Relaxed structures from a DFT study of perovskite SrTiO3 with 1 Zn for Ti and 2 Nb for Ti in 4 formula units; lowest arrangement found, stress-free

They can include metastable forms, forms that only their symmetry keeps from distorting, and reference structures, such as a clean host or a free molecule. Many lattices were held, and may come from another functional. Learned potentials proposed many of the starting structures, and made any amorphous part.

A crystal, started in the perovskite structure (2 Nb, 12 O, 4 Sr, 1 Ti and 1 Zn atoms), relaxed in PBEsol with the lattice free:
20
Lattice="3.9713 3.9814 -0.0045 3.964 -3.9741 -0.0047 0.0092 -0.0001 -7.9093" pbc="T T T"
Sr 0.137 0.009 -7.877
Sr 4.063 0.01 -7.878
O 4.009 -2.123 -6.185
O 2.239 -0.028 -6.169
Nb 2.071 -1.958 -6.013
Zn 2.073 2.032 -5.971
O 5.879 0.093 -5.754
O 4.126 2.198 -5.728
Sr 3.976 -3.876 -4.085
Sr 3.975 0.161 -4.093
O 2.334 -1.782 -3.938
O 1.911 1.73 -3.899
O 4.104 2.14 -2.261
O 5.926 0.041 -2.24
Ti 2.01 -1.866 -2.061
Nb 5.971 -1.884 -2.02
O 4.052 -2.08 -1.763
O 2.199 -0.015 -1.789
O 5.808 1.828 -0.081
O 2.355 2.196 -0.122

A crystal, started in the perovskite structure (2 Nb, 12 O, 4 Sr, 1 Ti and 1 Zn atoms), relaxed in r2SCAN+rVV10 with the lattice free:
20
Lattice="3.9823 3.9914 -0.004 3.9687 -3.9778 -0.0016 0.0056 0.0024 -7.9137" pbc="T T T"
Sr 0.112 0.026 -7.874
Sr 4.052 0.037 -7.873
O 4.013 -2.057 -6.18
O 2.177 -0.021 -6.161
Nb 2.072 -1.955 -6.001
Zn 2.077 2.038 -5.974
O 5.948 0.099 -5.774
O 4.13 2.149 -5.749
Sr 4.002 -3.896 -4.085
Sr 4.002 0.136 -4.092
O 2.319 -1.786 -3.94
O 1.919 1.759 -3.905
O 4.116 2.126 -2.253
O 5.958 0.046 -2.228
Ti 2.01 -1.872 -2.046
Nb 5.981 -1.883 -2.018
O 4.058 -2.059 -1.776
O 2.182 -0.013 -1.802
O 5.839 1.84 -0.084
O 2.351 2.187 -0.123

A crystal, started in the perovskite structure (2 Nb, 12 O, 4 Sr, 1 Ti and 1 Zn atoms), relaxed in LDA with the lattice free:
20
Lattice="3.9356 3.9353 -0.0052 3.9237 -3.9235 -0.0069 0.0121 -0.0016 -7.8373" pbc="T T T"
Sr 0.157 -0.001 -7.8
Sr 4.067 -0.028 -7.8
O 2.233 -0.016 -6.153
O 3.975 -2.107 -6.13
Nb 2.055 -1.928 -5.929
Zn 2.059 2.005 -5.918
O 5.81 0.09 -5.688
O 4.078 2.191 -5.699
Sr 3.934 -3.832 -4.036
Sr 3.945 0.155 -4.048
O 2.292 -1.729 -3.91
O 1.888 1.703 -3.882
O 5.845 0.058 -2.256
O 4.053 2.137 -2.231
Ti 2.019 -1.875 -2.01
Nb 5.944 -1.881 -2.009
O 3.998 -2.073 -1.774
O 2.195 -0.003 -1.752
O 5.759 1.793 -0.092
O 2.278 2.235 -0.113
